Relaxed structures from a DFT study of the etch step CF3I(g) → CF3 (on 1 O and 1 Ti) + I (on 1 Ti) (CF3I breaking its C-I bond) on bare tetragonal SrTiO3(001), TiO2-ended

They can include metastable forms and reference structures, such as a clean host or a free molecule. Learned potentials proposed many of the starting structures, and made any amorphous part.

A slab (O64Sr16Ti24), relaxed in r2SCAN+rVV10 with the first 40 atoms held:
104
Lattice="11.0046 0 0 0 11.0046 0 0 0 25" pbc="T T F"
O 1.368 1.44 6.019
O 4.113 1.425 6.011
O 6.871 1.44 6.019
O 9.615 1.425 6.011
O 1.376 4.192 6.007
O 4.133 4.176 6
O 6.878 4.192 6.007
O 9.636 4.176 6
O 1.368 6.943 6.019
O 4.113 6.928 6.011
O 6.871 6.943 6.019
O 9.615 6.928 6.011
O 1.376 9.694 6.007
O 4.133 9.679 6
O 6.878 9.694 6.007
O 9.636 9.679 6
Ti 2.747 2.672 6.094
Ti 8.249 2.672 6.094
Ti 5.495 5.42 6.092
Ti 10.997 5.42 6.092
Ti 2.747 8.175 6.094
Ti 8.249 8.175 6.094
Ti 5.495 10.922 6.092
Ti 10.997 10.922 6.092
Sr -0.001 2.709 7.84
Sr 5.502 2.709 7.84
Sr 2.739 5.46 7.839
Sr 8.241 5.46 7.839
Sr -0.001 8.211 7.84
Sr 5.502 8.211 7.84
Sr 2.739 10.963 7.839
Sr 8.241 10.963 7.839
O 5.492 0.015 7.94
O 10.994 0.015 7.94
O 2.755 2.787 7.94
O 8.258 2.787 7.94
O 5.492 5.518 7.94
O 10.994 5.518 7.94
O 2.755 8.29 7.94
O 8.258 8.29 7.94
O 1.496 1.29 9.881
O 6.999 1.289 9.881
O 4.247 1.529 9.891
O 9.751 1.532 9.891
Ti 2.744 2.671 9.894
Ti 8.248 2.67 9.895
O 1.254 4.041 9.897
O 6.757 4.041 9.897
O 4.005 4.281 9.908
O 9.506 4.283 9.909
Ti 5.477 5.423 9.895
Ti 10.979 5.425 9.895
O 1.496 6.792 9.882
O 6.999 6.791 9.882
O 4.247 7.032 9.891
O 9.751 7.034 9.891
Ti 2.746 8.172 9.895
Ti 8.247 8.173 9.895
O 1.255 9.544 9.898
O 6.758 9.543 9.898
O 4.006 9.783 9.909
O 9.507 9.785 9.909
Ti 5.477 10.927 9.895
Ti 10.98 10.926 9.895
O 0.014 0.023 11.85
O 5.518 0.022 11.85
O 2.757 2.753 11.85
O 8.26 2.752 11.85
O 0.015 5.524 11.85
O 5.517 5.525 11.85
Sr 10.979 8.234 11.95
O 2.758 8.255 11.85
O 8.26 8.255 11.85
Sr 5.477 2.731 11.951
Sr 10.979 2.732 11.951
Sr 2.718 5.481 11.952
Sr 8.221 5.481 11.951
Sr 5.476 8.235 11.951
Sr 2.718 10.982 11.952
Sr 8.221 10.982 11.952
Ti 2.672 2.742 13.697
Ti 8.175 2.741 13.698
Ti 5.424 5.495 13.697
Ti 10.925 5.495 13.697
Ti 2.672 8.244 13.698
Ti 8.174 8.244 13.698
Ti 5.424 10.998 13.697
Ti 10.926 10.998 13.697
O 1.42 1.386 13.786
O 4.17 1.365 13.785
O 6.923 1.386 13.787
O 9.672 1.366 13.786
O 1.435 4.132 13.779
O 4.187 4.122 13.77
O 6.937 4.132 13.78
O 9.69 4.122 13.771
O 1.421 6.889 13.787
O 4.17 6.868 13.786
O 6.924 6.889 13.786
O 9.672 6.868 13.786
O 1.435 9.635 13.779
O 4.188 9.624 13.771
O 6.937 9.634 13.779
O 9.69 9.625 13.771

A slab (CF3IO64Sr16Ti24), relaxed in r2SCAN+rVV10 with the first 40 atoms held:
109
Lattice="11.0046 0 0 0 11.0046 0 0 0 25" pbc="T T F"
O 1.368 1.44 6.019
O 4.113 1.425 6.011
O 6.871 1.44 6.019
O 9.615 1.425 6.011
O 1.376 4.192 6.007
O 4.133 4.176 6
O 6.878 4.192 6.007
O 9.636 4.176 6
O 1.368 6.943 6.019
O 4.113 6.928 6.011
O 6.871 6.943 6.019
O 9.615 6.928 6.011
O 1.376 9.694 6.007
O 4.133 9.679 6
O 6.878 9.694 6.007
O 9.636 9.679 6
Ti 2.747 2.672 6.094
Ti 8.249 2.672 6.094
Ti 5.495 5.42 6.092
Ti 10.997 5.42 6.092
Ti 2.747 8.175 6.094
Ti 8.249 8.175 6.094
Ti 5.495 10.922 6.092
Ti 10.997 10.922 6.092
Sr -0.001 2.709 7.84
Sr 5.502 2.709 7.84
Sr 2.739 5.46 7.839
Sr 8.241 5.46 7.839
Sr -0.001 8.211 7.84
Sr 5.502 8.211 7.84
Sr 2.739 10.963 7.839
Sr 8.241 10.963 7.839
O 5.492 0.015 7.94
O 10.994 0.015 7.94
O 2.755 2.787 7.94
O 8.258 2.787 7.94
O 5.492 5.518 7.94
O 10.994 5.518 7.94
O 2.755 8.29 7.94
O 8.258 8.29 7.94
O 1.495 1.291 9.901
O 7.001 1.288 9.882
O 4.25 1.527 9.894
O 9.75 1.531 9.897
Ti 2.748 2.674 9.907
Ti 8.247 2.67 9.892
O 1.252 4.043 9.896
O 6.756 4.041 9.896
O 4.005 4.286 9.891
O 9.505 4.283 9.906
Ti 5.476 5.422 9.892
Ti 10.979 5.424 9.893
O 1.496 6.792 9.887
O 6.999 6.791 9.889
O 4.248 7.034 9.894
O 9.75 7.034 9.892
Ti 2.744 8.174 9.893
Ti 8.247 8.176 9.892
O 1.254 9.542 9.89
O 6.757 9.54 9.89
O 4.005 9.783 9.906
O 9.504 9.784 9.901
Ti 5.476 10.926 9.893
Ti 10.98 10.924 9.899
O 5.531 0.007 11.846
O 2.784 2.789 11.845
Sr 10.983 2.727 11.946
O 8.256 2.759 11.85
O 0.008 5.521 11.851
Sr 2.719 5.481 11.949
O 5.508 5.51 11.852
Sr 8.219 5.479 11.945
Sr 5.475 8.233 11.947
Sr 10.98 8.235 11.947
O 2.754 8.264 11.851
O 8.264 8.263 11.852
O 0.002 10.996 11.852
Sr 8.225 10.981 11.947
Sr 5.473 2.731 11.953
Sr 2.718 10.988 11.953
O 1.415 1.399 13.721
Ti 8.175 2.744 13.694
Ti 2.668 2.754 13.717
Ti 5.424 5.497 13.698
Ti 10.922 5.499 13.695
Ti 2.673 8.247 13.697
Ti 8.173 8.243 13.697
Ti 5.428 10.995 13.69
Ti 10.919 10.988 13.709
O 4.176 1.356 13.756
O 6.922 1.386 13.794
O 9.668 1.358 13.774
O 1.432 4.135 13.781
O 4.194 4.121 13.802
O 6.939 4.133 13.787
O 9.692 4.117 13.783
O 1.417 6.89 13.784
O 4.167 6.867 13.783
O 6.92 6.887 13.783
O 9.668 6.865 13.789
O 1.44 9.639 13.795
O 4.192 9.62 13.778
O 6.943 9.632 13.787
O 9.692 9.617 13.791
F 0.362 0.428 16.225
F 10.778 2.514 16.31
I 2.622 2.209 16.802
C 0.541 1.601 16.864
F 0.174 1.421 18.127
